Relaxed structures from a DFT study of Ni(CO)4 adsorbed on Al/Ni-terminated NiAl(110) precovered with 4.3 C2H5 per nm²

They can include metastable forms and reference structures, such as a clean host or a free molecule. Learned potentials proposed many of the starting structures, and made any amorphous part.

A slab (Al32C8H20Ni32), relaxed in rev-vdW-DF2 with the first 32 atoms held:
92
Lattice="9.9787 0 0 -3.3262 9.408 0 0 0 25" pbc="T T F"
Ni 0 0 6
Al 2.495 0 6
Ni 4.989 0 6
Al 7.484 0 6
Al -0.832 2.352 6
Ni 1.663 2.352 6
Al 4.158 2.352 6
Ni 6.652 2.352 6
Ni -1.663 4.704 6
Al 0.832 4.704 6
Ni 3.326 4.704 6
Al 5.821 4.704 6
Al -2.495 7.056 6
Ni 0 7.056 6
Al 2.495 7.056 6
Ni 4.989 7.056 6
Al 0.832 1.176 8.037
Ni 3.326 1.176 8.037
Al 5.821 1.176 8.037
Ni 8.316 1.176 8.037
Ni 0 3.528 8.037
Al 2.495 3.528 8.037
Ni 4.989 3.528 8.037
Al 7.484 3.528 8.037
Al -0.832 5.88 8.037
Ni 1.663 5.88 8.037
Al 4.158 5.88 8.037
Ni 6.653 5.88 8.037
Ni -1.663 8.232 8.037
Al 0.832 8.232 8.037
Ni 3.326 8.232 8.037
Al 5.821 8.232 8.037
Al 7.473 0.009 9.999
Ni 9.965 0.001 10.006
Al 4.157 2.349 10.005
Al -0.831 2.364 10.037
Ni 1.677 2.365 9.985
Al 0.82 4.715 10.003
Al 5.804 4.691 10.045
Al -2.492 7.074 10.036
Ni 6.675 2.376 10.064
Ni 3.329 4.73 10.069
Ni 8.29 4.678 10.053
Ni 4.98 7.034 10.101
Ni -0.013 7.12 10.138
Al 2.484 7.06 10.085
Al -0.854 9.401 10.105
Ni 1.631 9.387 10.071
Ni 3.344 1.242 11.938
Ni 8.312 1.167 11.904
Ni 0.022 3.541 11.926
Ni 4.951 3.481 11.912
Ni 1.613 5.815 11.921
Ni 6.652 5.852 11.877
Ni 3.389 8.307 11.917
Al 0.837 1.223 12.063
Al 5.821 1.186 12.105
Al 2.476 3.515 12.142
Al -0.842 5.846 12.073
Ni -1.772 8.202 12.101
Al 5.83 8.282 12.147
Al 4.141 5.875 12.392
Al 0.831 8.256 12.4
Al 7.485 3.516 12.458
C -2.71 8.252 14.001
H 6.204 7.98 14.218
C 4.267 5.939 14.445
H -2.186 7.355 14.368
C 1.011 7.977 14.426
C 7.397 3.468 14.507
H 0.32 0.935 14.616
H 1.533 7.017 14.579
H 5.343 5.911 14.692
H 3.9 6.936 14.748
H 1.99 0.356 14.8
H 7.433 2.394 14.763
H 6.401 3.83 14.809
H -0.017 7.825 14.794
C 0.936 0.056 14.883
H 3.903 3.835 14.936
H 2.752 9.224 14.888
H -0.472 3.861 14.953
H 2.445 4.843 14.986
H -1.491 5.307 15.004
H 4.531 0.66 15.062
C -1.473 4.227 15.236
C 3.527 4.837 15.205
C 1.704 9.095 15.207
H -2.601 9.242 15.945
H 8.412 4.134 16.333
H 3.642 4.95 16.297
H 1.715 8.887 16.292

A slab (Al32C8H20Ni32), relaxed in rev-vdW-DF2 with the first 32 atoms held:
92
Lattice="9.9787 0 0 -3.3262 9.408 0 0 0 25" pbc="T T F"
Ni 0 0 6
Al 2.495 0 6
Ni 4.989 0 6
Al 7.484 0 6
Al -0.832 2.352 6
Ni 1.663 2.352 6
Al 4.158 2.352 6
Ni 6.652 2.352 6
Ni -1.663 4.704 6
Al 0.832 4.704 6
Ni 3.326 4.704 6
Al 5.821 4.704 6
Al -2.495 7.056 6
Ni 0 7.056 6
Al 2.495 7.056 6
Ni 4.989 7.056 6
Al 0.832 1.176 8.037
Ni 3.326 1.176 8.037
Al 5.821 1.176 8.037
Ni 8.316 1.176 8.037
Ni 0 3.528 8.037
Al 2.495 3.528 8.037
Ni 4.989 3.528 8.037
Al 7.484 3.528 8.037
Al -0.832 5.88 8.037
Ni 1.663 5.88 8.037
Al 4.158 5.88 8.037
Ni 6.653 5.88 8.037
Ni -1.663 8.232 8.037
Al 0.832 8.232 8.037
Ni 3.326 8.232 8.037
Al 5.821 8.232 8.037
Ni 1.637 2.324 10.044
Al 4.149 2.36 9.987
Ni 6.676 2.395 10.043
Al 0.824 4.697 9.987
Al -2.5 7.073 10.001
Ni 0.017 7.066 10.041
Ni 1.641 9.391 10.038
Al 4.14 9.397 10.043
Ni 0.013 0.025 10.067
Al 2.482 -0.001 10.052
Al 9.14 2.353 10.069
Ni 3.337 4.743 10.069
Al 5.819 4.718 10.074
Ni 8.295 4.699 10.056
Ni 4.945 7.043 10.101
Al 2.491 7.073 10.091
Ni 3.334 1.215 11.894
Ni 8.276 1.158 11.928
Ni 4.936 3.472 11.898
Ni 0.018 3.583 11.908
Ni 1.597 5.783 11.897
Ni 6.697 5.962 11.909
Ni -1.683 8.216 11.937
Al 5.803 1.219 12.037
Ni 3.306 8.286 12.047
Al 2.475 3.511 12.083
Al -0.842 5.904 12.122
Al 5.808 8.255 12.11
Al 0.784 8.267 12.23
Al 0.832 1.191 12.436
Al 7.471 3.564 12.387
Al 4.181 5.853 12.353
H 3.073 8.016 13.918
C 1.946 8.076 13.958
H 1.67 7.073 14.324
C 7.455 3.393 14.435
C 4.195 5.526 14.38
C 0.77 1.185 14.488
H 4.487 4.468 14.508
H 5.197 0.748 14.686
H 7.641 2.325 14.651
H 3.151 5.585 14.735
H 0.968 0.133 14.764
H -0.269 1.399 14.792
H 6.418 3.595 14.753
H 2.795 1.908 14.908
H 1.564 3.179 14.937
H -0.495 4.066 14.904
H 6.159 6.351 14.879
H -1.714 5.347 15.009
C 1.582 9.14 15.005
H 4.832 7.493 15.129
C 1.752 2.123 15.191
C 8.443 4.274 15.198
C 5.111 6.428 15.21
H 0.498 9.164 15.193
H 2.091 8.938 15.964
H 1.681 2.038 16.29
H 8.368 4.119 16.288
H 5.079 6.164 16.281

A slab (Al32C8H20Ni32), relaxed in rev-vdW-DF2 with the first 32 atoms held:
92
Lattice="9.9787 0 0 -3.3262 9.408 0 0 0 25" pbc="T T F"
Ni 0 0 6
Al 2.495 0 6
Ni 4.989 0 6
Al 7.484 0 6
Al -0.832 2.352 6
Ni 1.663 2.352 6
Al 4.158 2.352 6
Ni 6.652 2.352 6
Ni -1.663 4.704 6
Al 0.832 4.704 6
Ni 3.326 4.704 6
Al 5.821 4.704 6
Al -2.495 7.056 6
Ni 0 7.056 6
Al 2.495 7.056 6
Ni 4.989 7.056 6
Al 0.832 1.176 8.037
Ni 3.326 1.176 8.037
Al 5.821 1.176 8.037
Ni 8.316 1.176 8.037
Ni 0 3.528 8.037
Al 2.495 3.528 8.037
Ni 4.989 3.528 8.037
Al 7.484 3.528 8.037
Al -0.832 5.88 8.037
Ni 1.663 5.88 8.037
Al 4.158 5.88 8.037
Ni 6.653 5.88 8.037
Ni -1.663 8.232 8.037
Al 0.832 8.232 8.037
Ni 3.326 8.232 8.037
Al 5.821 8.232 8.037
Al 7.485 0.001 9.994
Al 4.159 2.356 9.995
Al 0.832 4.706 9.996
Al 7.483 7.055 9.995
Ni 0.02 0.022 10.06
Al 2.494 0 10.078
Ni 1.644 2.33 10.053
Al -0.832 2.351 10.075
Ni 6.674 2.383 10.057
Ni 3.34 4.732 10.059
Al 5.82 4.703 10.074
Ni 8.303 4.686 10.051
Ni 4.973 7.03 10.05
Ni 0.011 7.075 10.056
Al 2.493 7.056 10.073
Ni 1.641 9.379 10.055
Ni 8.28 1.117 11.912
Ni 3.37 1.239 11.908
Ni 4.948 3.478 11.914
Ni 0.035 3.582 11.911
Ni 1.625 5.829 11.914
Ni 6.689 5.928 11.912
Ni -1.707 8.171 11.912
Ni 3.364 8.286 11.907
Al 5.823 1.175 12.075
Al 2.491 3.528 12.099
Al -0.833 5.876 12.12
Al 5.818 8.226 12.098
Al 0.835 1.184 12.39
Al 7.491 3.533 12.387
Al 4.163 5.887 12.404
Al 0.828 8.225 12.379
C 0.818 1.06 14.44
C 7.317 3.295 14.42
C 0.902 8.468 14.417
C 4.067 5.83 14.455
H 3.809 0.06 14.629
H 6.236 3.203 14.63
H 1.268 0.086 14.697
H -0.248 0.994 14.723
H 7.762 2.313 14.659
H 2.994 5.763 14.705
H 1.974 8.52 14.674
H 4.519 4.868 14.753
H 2.583 2.257 14.949
H 1.068 3.178 14.945
H 4.264 7.961 14.932
H 7.503 5.386 15.037
H 0.614 6.393 15.048
H 5.799 7.076 14.964
H -0.881 7.342 15.008
H -0.951 4.484 15.082
C 1.509 2.198 15.193
C 4.724 6.995 15.198
C 0.195 7.394 15.241
C 7.945 4.402 15.264
H 1.427 2.067 16.286
H 7.805 4.217 16.344
H 4.636 6.877 16.292
H 0.289 7.588 16.324

A slab (Al32C8H20Ni32), relaxed in rev-vdW-DF2 with the first 32 atoms held:
92
Lattice="9.9787 0 0 -3.3262 9.408 0 0 0 25" pbc="T T F"
Ni 0 0 6
Al 2.495 0 6
Ni 4.989 0 6
Al 7.484 0 6
Al -0.832 2.352 6
Ni 1.663 2.352 6
Al 4.158 2.352 6
Ni 6.652 2.352 6
Ni -1.663 4.704 6
Al 0.832 4.704 6
Ni 3.326 4.704 6
Al 5.821 4.704 6
Al -2.495 7.056 6
Ni 0 7.056 6
Al 2.495 7.056 6
Ni 4.989 7.056 6
Al 0.832 1.176 8.037
Ni 3.326 1.176 8.037
Al 5.821 1.176 8.037
Ni 8.316 1.176 8.037
Ni 0 3.528 8.037
Al 2.495 3.528 8.037
Ni 4.989 3.528 8.037
Al 7.484 3.528 8.037
Al -0.832 5.88 8.037
Ni 1.663 5.88 8.037
Al 4.158 5.88 8.037
Ni 6.653 5.88 8.037
Ni -1.663 8.232 8.037
Al 0.832 8.232 8.037
Ni 3.326 8.232 8.037
Al 5.821 8.232 8.037
Al 7.473 0.009 9.999
Ni 9.965 0.001 10.006
Al 4.158 2.349 10.005
Al -0.831 2.365 10.037
Ni 1.677 2.365 9.985
Al 0.82 4.715 10.003
Al 5.804 4.691 10.045
Al -2.492 7.075 10.036
Ni 6.675 2.376 10.063
Ni 3.329 4.73 10.069
Ni 8.29 4.678 10.053
Ni 4.98 7.034 10.102
Ni -0.013 7.12 10.138
Al 2.484 7.061 10.085
Al -0.854 9.401 10.105
Ni 1.631 9.387 10.071
Ni 3.344 1.242 11.938
Ni 8.312 1.167 11.903
Ni 0.023 3.541 11.926
Ni 4.952 3.481 11.912
Ni 1.613 5.816 11.921
Ni 6.652 5.852 11.877
Ni 3.388 8.307 11.917
Al 0.837 1.223 12.063
Al 5.821 1.186 12.105
Al 2.476 3.516 12.142
Al -0.841 5.847 12.073
Ni -1.773 8.202 12.101
Al 5.83 8.282 12.147
Al 4.141 5.875 12.393
Al 0.832 8.256 12.401
Al 7.486 3.516 12.458
C -2.715 8.252 14.001
H 6.2 7.978 14.217
C 4.266 5.941 14.446
H -2.189 7.357 14.367
C 1.004 7.987 14.429
C 7.409 3.467 14.506
H 0.31 0.935 14.616
H 1.532 7.032 14.589
H 5.342 5.907 14.694
H 3.903 6.939 14.747
H 1.982 0.36 14.801
H 7.454 2.393 14.762
H 6.412 3.823 14.815
H -0.025 7.83 14.793
C 0.928 0.058 14.883
H 3.893 3.839 14.941
H -0.46 3.875 14.94
H 2.735 9.248 14.896
H 2.439 4.852 14.984
H -1.488 5.313 14.999
H 4.508 0.676 15.053
C -1.462 4.233 15.23
C 3.519 4.842 15.206
C 1.685 9.115 15.209
H -2.609 9.243 15.944
H 8.431 4.138 16.327
H 3.631 4.957 16.299
H 1.689 8.914 16.294

A slab (Al32C12H20Ni33O4), relaxed in rev-vdW-DF2 with the first 32 atoms held:
101
Lattice="9.9787 0 0 -3.3262 9.408 0 0 0 27.5" pbc="T T F"
Ni 0 0 6
Al 2.495 0 6
Ni 4.989 0 6
Al 7.484 0 6
Al -0.832 2.352 6
Ni 1.663 2.352 6
Al 4.158 2.352 6
Ni 6.652 2.352 6
Ni -1.663 4.704 6
Al 0.832 4.704 6
Ni 3.326 4.704 6
Al 5.821 4.704 6
Al -2.495 7.056 6
Ni 0 7.056 6
Al 2.495 7.056 6
Ni 4.989 7.056 6
Al 0.832 1.176 8.037
Ni 3.326 1.176 8.037
Al 5.821 1.176 8.037
Ni 8.316 1.176 8.037
Ni 0 3.528 8.037
Al 2.495 3.528 8.037
Ni 4.989 3.528 8.037
Al 7.484 3.528 8.037
Al -0.832 5.88 8.037
Ni 1.663 5.88 8.037
Al 4.158 5.88 8.037
Ni 6.653 5.88 8.037
Ni -1.663 8.232 8.037
Al 0.832 8.232 8.037
Ni 3.326 8.232 8.037
Al 5.821 8.232 8.037
Ni 6.688 2.349 9.967
Al -0.798 2.356 9.992
Al 5.824 4.682 9.993
Al -2.485 7.033 10.04
Ni 5.017 7.069 10.042
Ni 6.652 9.395 10.038
Al 4.173 2.31 10.079
Ni 1.722 2.35 10.107
Ni 3.308 4.637 10.056
Ni -1.636 4.716 10.068
Al 0.842 4.696 10.069
Ni -0.006 7.049 10.131
Al 2.522 7.045 10.056
Al -0.794 9.403 10.051
Ni 1.693 9.351 10.093
Al 4.181 9.388 10.056
Ni 8.38 1.26 11.9
Ni 0 3.477 11.932
Ni 5.059 3.531 11.929
Ni 6.626 5.796 11.89
Ni 1.702 5.873 11.949
Ni -1.696 8.207 11.898
Ni 3.367 1.121 12.045
Al 5.895 1.222 12.03
Al 4.181 5.82 12.032
Ni 3.381 8.205 12.026
Al 0.835 1.151 12.088
Al 7.503 3.497 12.131
Al 5.864 8.188 12.234
Al 0.905 8.201 12.259
Al 2.534 3.495 12.434
Al -0.802 5.83 12.398
H 3.228 0.881 13.916
H 3.577 8.434 13.859
C 4.704 8.352 13.964
C 0.334 9.242 13.988
C -1.395 6.096 14.359
H -0.533 8.675 14.352
H 4.958 9.352 14.357
C 2.463 3.752 14.469
H 7.651 5.515 14.468
H -1.707 7.148 14.48
H 2.146 4.798 14.613
H 4.755 6.253 14.624
H 5.568 0.559 14.818
H 1.626 3.13 14.832
H 4.6 4.042 14.853
C 4.971 7.263 15.011
C 1.417 9.281 15.077
H 4.03 2.418 15.22
H 1.859 8.286 15.246
C 3.744 3.478 15.255
H 6.026 7.254 15.324
H -0.129 4.637 15.382
C -0.393 5.703 15.444
H 0.549 6.269 15.358
O 7.04 3.322 15.643
O 0.947 0.386 15.841
H 4.346 7.404 15.91
H 4.322 0.214 16.039
C 7.68 2.628 16.294
H 3.634 3.756 16.319
C 0.062 0.83 16.422
H -0.798 5.892 16.455
Ni 8.66 1.534 17.349
C 7.574 0.216 17.951
O 3.543 8.797 18.317
C -0.657 2.5 18.733
O -0.23 3.12 19.597

A slab (Al32C12H20Ni33O4), relaxed in rev-vdW-DF2 with the first 32 atoms held:
101
Lattice="9.9787 0 0 -3.3262 9.408 0 0 0 27.5" pbc="T T F"
Ni 0 0 6
Al 2.495 0 6
Ni 4.989 0 6
Al 7.484 0 6
Al -0.832 2.352 6
Ni 1.663 2.352 6
Al 4.158 2.352 6
Ni 6.652 2.352 6
Ni -1.663 4.704 6
Al 0.832 4.704 6
Ni 3.326 4.704 6
Al 5.821 4.704 6
Al -2.495 7.056 6
Ni 0 7.056 6
Al 2.495 7.056 6
Ni 4.989 7.056 6
Al 0.832 1.176 8.037
Ni 3.326 1.176 8.037
Al 5.821 1.176 8.037
Ni 8.316 1.176 8.037
Ni 0 3.528 8.037
Al 2.495 3.528 8.037
Ni 4.989 3.528 8.037
Al 7.484 3.528 8.037
Al -0.832 5.88 8.037
Ni 1.663 5.88 8.037
Al 4.158 5.88 8.037
Ni 6.653 5.88 8.037
Ni -1.663 8.232 8.037
Al 0.832 8.232 8.037
Ni 3.326 8.232 8.037
Al 5.821 8.232 8.037
Ni 5.015 0.016 9.967
Al 4.156 2.353 10.022
Ni 6.666 2.355 10.042
Al 0.846 4.691 9.996
Al 5.829 4.675 10.041
Ni -0.013 7.03 10.038
Al 2.507 7.058 10.034
Al 4.19 9.397 9.995
Ni 0.051 0.007 10.126
Al -0.817 2.342 10.062
Ni 1.647 2.313 10.073
Ni -1.664 4.718 10.089
Ni 3.364 4.734 10.084
Al -2.491 7.044 10.091
Ni 4.991 6.994 10.097
Al -0.827 9.389 10.086
Ni 8.286 1.14 11.931
Ni 3.382 1.2 11.945
Ni 0.032 3.596 11.927
Ni 1.631 5.846 11.882
Ni 3.353 8.294 11.903
Ni 4.96 3.458 11.952
Ni 6.564 5.803 11.982
Al 0.9 8.263 12.019
Al 5.826 1.146 12.137
Al 2.502 3.516 12.086
Ni -1.649 8.216 12.053
Al 5.803 8.218 12.091
Al 7.541 3.481 12.156
Al -0.778 5.915 12.266
Al 0.82 1.196 12.428
Al 4.071 5.924 12.399
C 6.601 4.302 13.848
H -1.738 8.088 13.905
H 6.403 5.399 13.958
C -1.215 7.084 13.99
H 5.611 3.846 14.055
C 3.648 5.86 14.407
C 0.941 1.371 14.468
H 2.544 5.847 14.455
H -1.998 6.481 14.472
H 0.817 2.455 14.642
H 0.753 7.923 14.558
H 1.98 1.126 14.756
H -1.364 4.196 14.773
H 3.973 4.883 14.806
H 3.855 7.989 14.867
H 8.875 0.79 14.997
H 7.615 2.764 15.037
C 7.581 3.863 14.962
C -0.043 7.27 14.962
H 0.432 6.308 15.209
H 6.733 8.904 15.215
C -0.065 0.585 15.307
C 4.187 7.011 15.256
H 5.291 7.032 15.27
O 5.016 1.146 15.626
H 7.27 4.265 15.941
H -0.382 7.734 15.906
H 3.853 6.943 16.307
H 0.017 0.828 16.382
C 4.519 1.885 16.351
O 1.198 4.162 16.713
C 2.209 3.708 17.009
Ni 3.794 3.022 17.559
C 4.945 4.387 17.854
O 5.676 5.25 18.042
C 3.516 2.106 19.096
O 3.337 1.523 20.067

A slab (Al32C12H20Ni33O4), relaxed in rev-vdW-DF2 with the first 32 atoms held:
101
Lattice="9.9787 0 0 -3.3262 9.408 0 0 0 27.5" pbc="T T F"
Ni 0 0 6
Al 2.495 0 6
Ni 4.989 0 6
Al 7.484 0 6
Al -0.832 2.352 6
Ni 1.663 2.352 6
Al 4.158 2.352 6
Ni 6.652 2.352 6
Ni -1.663 4.704 6
Al 0.832 4.704 6
Ni 3.326 4.704 6
Al 5.821 4.704 6
Al -2.495 7.056 6
Ni 0 7.056 6
Al 2.495 7.056 6
Ni 4.989 7.056 6
Al 0.832 1.176 8.037
Ni 3.326 1.176 8.037
Al 5.821 1.176 8.037
Ni 8.316 1.176 8.037
Ni 0 3.528 8.037
Al 2.495 3.528 8.037
Ni 4.989 3.528 8.037
Al 7.484 3.528 8.037
Al -0.832 5.88 8.037
Ni 1.663 5.88 8.037
Al 4.158 5.88 8.037
Ni 6.653 5.88 8.037
Ni -1.663 8.232 8.037
Al 0.832 8.232 8.037
Ni 3.326 8.232 8.037
Al 5.821 8.232 8.037
Ni 9.941 0.004 10.017
Al -0.842 2.379 9.988
Ni 1.689 2.373 10.025
Al 4.145 2.383 10.042
Ni 6.637 2.358 10.034
Ni 3.313 4.723 10.04
Al 5.787 4.694 10.045
Ni 4.951 0.043 10.055
Ni -1.674 4.74 10.098
Al 0.811 4.724 10.052
Ni -0.078 7.033 10.121
Al 2.474 7.107 10.064
Ni 4.951 7.091 10.074
Al 7.457 7.07 10.086
Al -0.865 9.406 10.077
Al 4.121 9.406 10.058
Ni 8.361 1.236 11.892
Ni -0.037 3.487 11.921
Ni 6.576 5.817 11.93
Ni 1.661 5.917 11.931
Al 0.812 1.208 12.036
Ni 3.324 1.218 11.979
Ni 4.972 3.521 12.047
Al 5.873 1.158 12.094
Al 7.45 3.51 12.141
Al 2.439 3.583 12.132
Al 4.127 5.929 12.13
Ni -1.754 8.248 12.105
Al 0.763 8.249 12.07
Ni 3.302 8.311 12.149
Al 5.826 8.267 12.134
Al -0.835 5.852 12.422
C 3.497 2.813 13.829
H 3.497 1.708 13.995
H 4.555 3.119 14.026
C -2.706 8.249 13.979
C 2.732 9.186 13.999
H 5.704 0.836 14.142
H 6.191 8.041 14.177
H -2.256 7.317 14.341
H 1.845 8.62 14.337
C -0.722 5.462 14.438
H -0.354 4.423 14.505
H 0.525 0.958 14.595
H 8.048 0.238 14.766
H 1.548 3.176 14.805
H -1.75 5.435 14.844
C 1.001 0.006 14.898
H 2.088 0.17 14.901
C 2.605 3.462 14.914
H 2.649 4.561 14.86
H 1.21 6.378 14.875
H 4.215 7.955 15.022
C 3.866 8.998 15.009
H -0.167 7.435 15.226
C 0.176 6.388 15.261
O 5.344 5.635 15.738
H 2.927 3.158 15.925
H -2.644 9.223 15.939
H 3.532 9.242 16.034
C 5.707 4.691 16.281
H 0.216 6.093 16.325
O 9.024 2.487 16.43
C 7.949 2.777 16.699
O 4.4 0.971 16.869
C 5.129 1.851 16.982
Ni 6.269 3.239 17.206
C 6.314 3.675 18.962
O 6.341 3.955 20.073

A slab (Al32C12H20Ni33O4), relaxed in rev-vdW-DF2 with the first 32 atoms held:
101
Lattice="9.9787 0 0 -3.3262 9.408 0 0 0 27.5" pbc="T T F"
Ni 0 0 6
Al 2.495 0 6
Ni 4.989 0 6
Al 7.484 0 6
Al -0.832 2.352 6
Ni 1.663 2.352 6
Al 4.158 2.352 6
Ni 6.652 2.352 6
Ni -1.663 4.704 6
Al 0.832 4.704 6
Ni 3.326 4.704 6
Al 5.821 4.704 6
Al -2.495 7.056 6
Ni 0 7.056 6
Al 2.495 7.056 6
Ni 4.989 7.056 6
Al 0.832 1.176 8.037
Ni 3.326 1.176 8.037
Al 5.821 1.176 8.037
Ni 8.316 1.176 8.037
Ni 0 3.528 8.037
Al 2.495 3.528 8.037
Ni 4.989 3.528 8.037
Al 7.484 3.528 8.037
Al -0.832 5.88 8.037
Ni 1.663 5.88 8.037
Al 4.158 5.88 8.037
Ni 6.653 5.88 8.037
Ni -1.663 8.232 8.037
Al 0.832 8.232 8.037
Ni 3.326 8.232 8.037
Al 5.821 8.232 8.037
Al -0.789 2.346 9.986
Ni 6.688 2.352 9.968
Ni -1.646 4.703 10.035
Al 5.831 4.689 10.027
Al -2.476 7.024 10.025
Al 2.527 7.045 10.038
Al 4.173 2.316 10.075
Ni 1.72 2.356 10.117
Ni 3.308 4.645 10.057
Al 0.853 4.691 10.059
Ni 0.009 7.07 10.085
Ni 5.038 7.063 10.081
Ni -3.307 9.36 10.08
Al -0.806 9.394 10.1
Ni 1.675 9.358 10.092
Al 4.176 9.388 10.058
Ni 8.385 1.275 11.893
Ni -0.019 3.485 11.929
Ni 1.703 5.905 11.944
Al 5.904 1.216 12.027
Ni 5.04 3.514 11.952
Al 4.189 5.806 12.04
Ni 6.66 5.81 11.96
Ni -1.759 8.146 11.977
Ni 3.333 8.17 11.999
Al 0.845 1.155 12.093
Ni 3.377 1.179 12.062
Al 7.495 3.494 12.126
Al -0.769 5.833 12.128
Al 5.78 8.248 12.222
Al 0.888 8.234 12.278
Al 2.52 3.517 12.451
C -1.864 6.617 13.771
H 3.602 8.384 13.835
H 3.27 0.924 13.911
H 7.102 6.173 13.929
H -2.041 7.711 13.938
C 4.725 8.332 14.006
C 0.408 9.299 14.023
C 2.216 3.928 14.445
H 4.923 9.345 14.396
H 2.055 5.022 14.503
H -0.435 8.742 14.453
H 5.661 0.685 14.736
H 1.25 3.471 14.724
H 4.845 6.243 14.705
H -0.803 5.021 14.862
C -0.956 6.11 14.918
H 0.044 6.569 14.881
C 4.846 0.019 15.07
H 4.315 3.876 15.07
C 4.943 7.272 15.092
H 1.97 8.449 15.302
C 3.332 3.505 15.401
H 3.413 2.41 15.468
H 5.951 7.352 15.53
O 0.828 0.664 15.64
O 6.859 3.684 15.656
H -1.403 6.343 15.901
H 4.214 7.375 15.915
H 4.457 0.435 16.016
C -0.048 1.13 16.218
C 7.534 2.951 16.224
H 3.16 3.884 16.425
Ni 8.573 1.825 17.189
C 7.528 0.479 17.8
O 3.529 9.039 18.178
C -0.696 2.757 18.571
O -0.24 3.353 19.438

A slab (Al32C12H20Ni33O4), relaxed in rev-vdW-DF2 with the first 32 atoms held:
101
Lattice="9.9787 0 0 -3.3262 9.408 0 0 0 27.5" pbc="T T F"
Ni 0 0 6
Al 2.495 0 6
Ni 4.989 0 6
Al 7.484 0 6
Al -0.832 2.352 6
Ni 1.663 2.352 6
Al 4.158 2.352 6
Ni 6.652 2.352 6
Ni -1.663 4.704 6
Al 0.832 4.704 6
Ni 3.326 4.704 6
Al 5.821 4.704 6
Al -2.495 7.056 6
Ni 0 7.056 6
Al 2.495 7.056 6
Ni 4.989 7.056 6
Al 0.832 1.176 8.037
Ni 3.326 1.176 8.037
Al 5.821 1.176 8.037
Ni 8.316 1.176 8.037
Ni 0 3.528 8.037
Al 2.495 3.528 8.037
Ni 4.989 3.528 8.037
Al 7.484 3.528 8.037
Al -0.832 5.88 8.037
Ni 1.663 5.88 8.037
Al 4.158 5.88 8.037
Ni 6.653 5.88 8.037
Ni -1.663 8.232 8.037
Al 0.832 8.232 8.037
Ni 3.326 8.232 8.037
Al 5.821 8.232 8.037
Al -0.804 2.339 10.013
Ni 6.669 2.331 10.03
Al 5.825 4.696 10.006
Ni 0 7.022 10.04
Al 2.536 7.059 10.044
Ni 5.001 7.053 10.039
Ni -3.289 9.4 10.019
Al 4.171 2.323 10.063
Al 0.831 4.668 10.058
Ni 3.307 4.655 10.076
Ni 8.308 4.706 10.054
Al -2.463 7.05 10.06
Al -0.796 9.399 10.114
Ni 1.731 9.396 10.05
Al 4.184 9.384 10.068
Ni 1.73 2.349 10.156
Ni 5.03 3.57 11.917
Ni 6.599 5.824 11.932
Ni 1.681 5.881 11.9
Ni 8.374 1.205 11.951
Ni -0.041 3.453 11.951
Al 0.888 8.196 12.021
Al 0.877 1.116 12.133
Ni 3.494 1.19 12.105
Al 5.878 1.158 12.135
Al 7.487 3.492 12.142
Al 4.162 5.855 12.097
Ni -1.636 8.176 12.074
Al 5.841 8.248 12.052
Al -0.794 5.816 12.192
Ni 3.407 8.21 12.174
Al 2.473 3.537 12.425
C -1.591 6.688 13.939
C 4.489 1.369 13.974
H -1.741 7.802 14.004
H 5.586 1.28 14.197
H 7.388 6.274 14.164
C 3.645 8.226 14.215
H 4.294 2.407 14.277
C 2.017 3.577 14.429
H 0.929 3.76 14.485
H 3.633 9.288 14.507
H 2.713 7.776 14.586
H 5.795 8.035 14.639
H 4.93 6.491 14.678
H 0.783 8.757 14.743
H 2.707 0.421 14.832
H 2.164 2.554 14.811
H 0.425 6.567 14.836
C 3.8 0.389 14.932
H 2.595 5.622 14.937
C 4.833 7.563 14.911
C -0.615 6.279 15.059
H -0.614 5.186 15.196
H 3.856 4.425 15.267
C 2.767 4.592 15.29
O 0.213 0.845 15.717
O 6.503 4.164 15.69
H 4.053 0.619 15.983
H -0.897 6.74 16.022
H 4.741 7.645 16.012
C 9.282 1.31 16.239
C 7.029 3.298 16.229
H 2.451 4.552 16.349
Ni 7.866 1.98 17.146
C 6.732 0.614 17.5
O 2.708 9.144 17.74
C 8.467 2.687 18.701
O 8.855 3.136 19.681
